Relaxed surfaces of WMo2O6 (P42/mnm)

Miller indices refer to the conventional cell with roughly a = 4.8 Å, c = 9.7 Å. A slab's termination, or an adsorbate's site, needn't be the most stable one. Unless it was free, the lattice is the bulk crystal's, which may come from another functional.

A (104) slab (20 Mo, 60 O and 10 W atoms), relaxed in r2SCAN+rVV10+U with the first 36 atoms held:
90
Lattice="4.761 0 0 0 21.2179 0 0 0 25.9494" pbc="T T F"
O 3.284 12.415 10.979
O 1.369 19.841 10.954
Mo 0 5.51 11.07
O 0.903 1.291 11.232
W 2.381 8.324 11.4
O 3.858 15.357 11.568
Mo 0 11.138 11.73
O 1.477 4.233 11.821
O 3.392 18.025 11.846
O 1.011 7.095 12.004
O 3.858 20.887 12.029
Mo 2.381 13.982 12.12
O 1.477 9.763 12.282
W 0 16.796 12.45
O 3.284 2.611 12.618
Mo 2.381 19.611 12.78
O 3.75 5.28 12.896
O 0.903 12.705 12.871
O 3.284 8.142 13.078
O 1.369 15.567 13.054
Mo 0 1.236 13.17
O 0.903 18.236 13.331
W 2.381 4.051 13.5
O 3.858 11.083 13.668
Mo 0 6.865 13.83
O 3.392 13.752 13.945
O 1.477 21.177 13.921
O 1.011 2.822 14.103
O 3.858 16.614 14.128
Mo 2.381 9.709 14.219
O 1.477 5.49 14.381
W 0 12.523 14.549
O 3.284 19.556 14.717
Mo 2.381 15.337 14.879
O 3.75 1.006 14.995
O 0.903 8.432 14.97
O 4.01 2.709 7.401
O 3.485 5.348 7.641
O 3.836 8.259 7.919
Mo 2.396 1.403 8.106
W 4.563 4.109 8.413
O 3.147 11.187 8.454
Mo 2.523 6.948 8.582
O 0.938 0.158 8.73
O 1.455 3.019 8.749
O 3.49 13.872 8.671
Mo 4.615 9.691 8.946
O 3.245 16.827 9.006
O 0.946 5.527 9.079
W 2.448 12.549 9.397
O 3.734 19.627 9.599
O 1.477 8.516 9.732
Mo 4.582 15.385 9.674
O 3.399 1.117 9.759
O 0.909 11.416 9.824
O 3.799 3.933 10.036
Mo 2.482 18.103 10.04
O 1.333 13.994 10.192
W 0.028 20.962 10.3
O 3.265 6.873 10.497
O 0.926 16.983 10.632
Mo 2.325 2.631 10.75
O 3.766 9.567 10.797
O 1.386 11.28 15.152
Mo 4.706 18.216 15.2
O 3.307 3.864 15.318
O 0.884 13.974 15.453
W 2.408 21.103 15.649
O 3.714 6.853 15.758
Mo 0.101 2.744 15.909
O 1.419 16.913 15.913
O 3.29 9.431 16.126
O 3.857 12.331 16.217
O 1.019 19.73 16.19
Mo 2.202 5.461 16.275
O 1.353 1.22 16.35
W 0.067 8.298 16.552
O 0.865 4.02 16.943
O 3.327 15.32 16.87
Mo 2.234 11.155 17.003
O 3.836 17.828 17.201
O 3.319 20.688 17.219
O 1.109 6.975 17.278
Mo 0.143 13.899 17.367
O 0.767 9.66 17.496
W 2.183 16.738 17.536
Mo 0.016 19.443 17.843
O 1.456 12.588 18.031
O 1.105 15.499 18.308
O 1.63 18.138 18.549

A (201) slab (20 Mo, 60 O and 10 W atoms), relaxed in r2SCAN+rVV10+U with the first 38 atoms held:
90
Lattice="4.761 0 0 0 19.3067 0 0 0 27.5755" pbc="T T F"
O 3.858 15.354 11.428
O 1.477 13.443 11.534
Mo 0 0.695 11.678
O 3.392 7.056 11.884
O 0.903 5.559 11.984
W 2.381 11.838 12.058
O 3.858 18.118 12.131
O 1.369 16.621 12.231
Mo 0 3.675 12.437
O 3.284 10.234 12.581
O 0.903 8.323 12.687
Mo 2.381 14.882 12.832
O 3.75 1.936 13.038
O 1.477 0.439 13.138
W 0 6.718 13.211
O 3.284 12.997 13.285
O 1.011 11.501 13.384
Mo 2.381 17.861 13.59
O 3.858 5.114 13.735
O 1.477 3.203 13.841
Mo 0 9.762 13.985
O 3.392 16.122 14.191
O 0.903 14.625 14.291
W 2.381 1.598 14.365
O 3.858 7.877 14.438
O 1.369 6.381 14.538
Mo 0 12.741 14.744
O 3.284 19.3 14.888
O 0.903 17.389 14.994
Mo 2.381 4.642 15.139
O 3.75 11.002 15.345
O 1.477 9.505 15.445
W 0 15.784 15.518
O 3.284 2.757 15.592
O 1.011 1.26 15.691
Mo 2.381 7.621 15.897
O 3.858 14.18 16.042
O 1.477 12.269 16.148
O 0.611 6.799 7.335
O 0.769 9.5 7.958
Mo 4.563 4.949 8.071
O 3.562 3.278 8.351
O 1.502 1.52 8.573
O 0.537 12.679 8.642
W 0.22 7.956 8.677
O 3.67 6.416 9.021
O 1.355 4.433 9.221
Mo 2.485 19.009 9.246
Mo 0.008 10.96 9.37
O 3.532 17.388 9.537
W 2.287 2.744 9.625
O 3.758 8.998 9.713
O 0.918 15.773 9.682
O 1.396 7.541 9.975
Mo 0.057 13.881 10.116
O 3.36 1.208 10.216
O 0.955 18.598 10.408
Mo 2.401 5.755 10.569
O 3.699 12.172 10.694
O 1.433 10.658 10.824
W 0.03 16.866 10.827
O 3.284 3.923 10.956
O 1.018 2.46 11.063
Mo 2.407 8.812 11.318
Mo 0.027 18.811 16.257
O 3.398 5.856 16.513
O 0.904 4.394 16.62
W 2.411 10.757 16.749
O 3.814 16.965 16.751
O 1.319 15.451 16.882
Mo 0.021 2.562 17.006
O 3.336 9.025 17.168
O 0.98 7.109 17.359
Mo 2.438 13.742 17.459
O 3.776 0.776 17.6
O 3.299 11.85 17.893
O 1.377 18.625 17.862
W 4.667 5.572 17.95
O 1.151 10.235 18.038
Mo 2.388 16.664 18.205
Mo 0.104 8.614 18.33
O 3.736 3.883 18.355
O 1.289 1.901 18.555
W 2.6 0.361 18.898
O 2.918 14.945 18.932
O 3.882 6.797 19.003
O 1.181 5.038 19.225
Mo 2.183 3.368 19.505
O 3.15 18.124 19.617
O 2.992 1.518 20.24

A (101) slab (12 Mo, 36 O and 6 W atoms), relaxed in r2SCAN+rVV10+U with the first 18 atoms held:
54
Lattice="4.761 0 0 0 10.497 0 0 0 26.1298" pbc="T T F"
Mo 0 1.22 11.64
O 0.903 3.158 11.613
Mo 2.381 6.468 11.64
O 1.477 8.406 11.613
O 3.392 4.64 11.845
O 3.75 9.888 11.845
O 1.477 0.451 12.907
O 0.903 5.699 12.907
W 0 4.019 13.065
W 2.381 9.267 13.065
O 3.858 2.338 13.223
O 3.284 7.587 13.223
O 1.369 3.398 14.285
O 1.011 8.646 14.285
Mo 2.381 1.569 14.489
O 3.858 4.88 14.517
Mo 0 6.818 14.489
O 3.284 10.128 14.517
O 0.873 5.215 7.444
O 1.508 10.464 7.444
O 3.525 1.721 7.518
O 3.616 6.969 7.518
Mo 4.599 3.363 7.634
Mo 2.542 8.611 7.634
W 2.303 0.965 8.735
O 1.341 2.645 8.708
W 0.078 6.214 8.735
O 1.04 7.894 8.708
O 3.746 4.569 8.941
O 3.396 9.817 8.941
O 1.036 0.313 10.064
O 1.344 5.561 10.064
O 3.296 1.796 10.232
O 3.845 7.045 10.232
Mo 2.363 3.735 10.27
Mo 0.017 8.983 10.27
O 0.916 0.992 15.897
Mo 2.398 4.302 15.861
O 1.465 6.241 15.897
Mo 4.743 9.551 15.861
O 3.417 2.476 16.066
O 3.724 7.724 16.066
O 1.015 3.469 17.189
O 1.365 8.718 17.189
O 3.723 0.143 17.422
W 4.684 1.824 17.395
O 3.419 5.392 17.422
W 2.458 7.073 17.395
Mo 0.161 4.675 18.496
Mo 2.22 9.924 18.496
O 1.147 1.069 18.611
O 1.234 6.317 18.611
O 3.888 2.822 18.686
O 3.254 8.07 18.686

A (112) slab (16 Mo, 48 O and 8 W atoms, net moment 2 μB), relaxed in r2SCAN+rVV10+U with the first 24 atoms held:
72
Lattice="6.7331 0 0 0 11.5263 0 0 0 25.2589" pbc="T T F"
O 0 3.734 11.059
W 0 1.83 11.263
O 1.936 1.83 11.263
O 4.797 1.83 11.263
W 0 7.593 11.263
O 0 11.453 11.467
O 1.277 8.75 12.096
O 5.456 8.75 12.096
O 3.367 10.979 12.126
Mo 3.367 3.078 12.161
Mo 3.367 8.841 12.161
O 3.367 6.758 12.424
O 0 6.462 12.835
O 0 2.241 13.133
Mo 0 4.379 13.098
Mo 0 10.142 13.098
O 2.089 4.469 13.163
O 4.644 4.469 13.163
O 3.367 1.767 13.792
W 3.367 5.627 13.996
O 1.43 11.39 13.996
W 3.367 11.39 13.996
O 5.303 11.39 13.996
O 3.367 9.486 14.2
O 0 10.443 7.599
Mo 0 8.309 7.728
O 2.008 8.703 7.666
O 4.725 8.703 7.666
O 0 6.504 7.768
Mo 0 2.571 7.851
O 1.363 3.902 8.253
O 5.37 3.902 8.253
O 3.367 5.663 8.333
W 3.367 3.832 8.547
O 3.367 1.989 8.669
W 3.367 9.39 8.654
O 0 1.32 9.259
O 2.116 10.755 9.33
O 4.617 10.755 9.33
Mo 0 5.119 9.372
Mo 0 10.803 9.411
O 0 8.754 9.677
O 3.367 8.34 10.102
Mo 3.367 0.633 10.325
O 3.367 4.21 10.427
Mo 3.367 6.25 10.373
O 1.283 6.457 10.426
O 5.45 6.457 10.426
O 2.08 6.773 14.807
O 4.653 6.773 14.807
O 0 9.007 14.838
Mo 0 1.101 14.949
Mo 0 6.957 14.902
O 0 4.871 15.149
O 3.367 4.498 15.569
O 3.367 0.306 15.927
Mo 3.367 2.44 15.92
O 1.232 2.443 15.993
O 5.501 2.443 15.993
Mo 3.367 8.002 15.984
W 0 3.832 16.625
O 0 11.22 16.577
W 0 9.384 16.726
O 0 7.552 16.92
O 2.007 9.307 17.052
O 4.726 9.307 17.052
O 3.367 6.607 17.427
Mo 3.367 10.639 17.424
O 1.335 4.531 17.609
O 5.398 4.531 17.609
Mo 3.367 4.711 17.567
O 3.367 2.789 17.915

A (113) slab (20 Mo, 60 O and 10 W atoms, net moment 2 μB), relaxed in r2SCAN+rVV10+U with the first 33 atoms held:
90
Lattice="6.7331 0 0 3.3666 13.7668 0 0 0 26.5287" pbc="T T F"
O 6.733 0.741 11.744
O 3.367 5.308 11.946
O 6.733 10.1 11.94
O 5.456 7.326 12.02
O 8.011 7.326 12.02
Mo 6.733 2.843 12.134
Mo 3.367 7.402 12.101
O 4.797 12.006 12.117
W 6.733 12.006 12.117
O 8.669 12.006 12.117
O 2.089 2.919 12.215
O 4.644 2.919 12.215
O 3.367 0.145 12.295
O 6.733 4.937 12.289
O 3.367 9.504 12.491
Mo 3.367 13.05 13.245
W 3.367 3.888 13.261
Mo 6.733 8.492 13.278
O 6.733 12.038 14.032
O 6.733 2.838 14.233
O 3.367 7.63 14.227
O 2.089 4.857 14.307
O 4.644 4.857 14.307
Mo 3.367 0.373 14.421
Mo 6.733 4.932 14.389
W 3.367 9.536 14.405
O 5.303 9.536 14.405
O 8.163 9.536 14.405
O 1.277 0.449 14.503
O 5.456 0.449 14.503
O 3.367 2.467 14.577
O 3.367 11.442 14.583
O 6.733 7.034 14.779
O 3.367 9.852 7.449
Mo 3.367 12.081 7.681
O 5.367 12.251 7.676
O 8.099 12.251 7.676
O 6.733 0.456 7.927
Mo 6.733 13.072 8.59
Mo 6.733 4.07 8.879
W 3.367 8.922 9.001
O 3.367 3.2 9.418
O 6.733 7.734 9.609
O 1.963 0.601 9.747
O 4.77 0.601 9.747
W 6.733 0.567 9.738
O 3.367 12.436 9.684
O 5.456 5.232 9.761
O 8.01 5.232 9.761
O 3.367 7.251 9.8
Mo 3.367 5.039 9.908
Mo 6.733 9.728 9.938
O 6.733 2.512 9.982
O 4.708 9.811 9.952
O 8.758 9.811 9.952
O 6.733 11.89 10.213
Mo 3.367 1.75 10.858
W 6.733 6.38 10.911
Mo 3.367 10.957 11.116
Mo 3.367 6.101 15.522
Mo 6.733 10.542 15.501
W 6.733 1.383 15.587
O 3.367 9.642 16.442
O 3.367 0.473 16.561
O 1.29 2.463 16.613
O 5.443 2.463 16.613
O 6.733 5.034 16.6
Mo 3.367 11.708 16.649
Mo 3.367 2.504 16.685
W 6.733 6.91 16.654
O 1.929 7.097 16.745
O 4.804 7.097 16.745
O 6.733 0.026 16.821
O 6.733 8.912 16.83
O 5.443 11.588 16.815
O 8.023 11.588 16.815
O 3.367 4.597 16.986
W 6.733 12.725 17.657
Mo 3.367 8.223 17.935
Mo 6.733 3.544 18.002
O 3.367 2.531 18.516
O 6.733 7.085 18.553
Mo 6.733 8.968 18.742
W 3.367 4.628 18.812
O 3.367 6.398 19.051
O 4.997 9.309 19.085
O 8.469 9.309 19.085
O 1.597 4.248 19.181
O 5.136 4.248 19.181
O 6.733 12.522 19.36
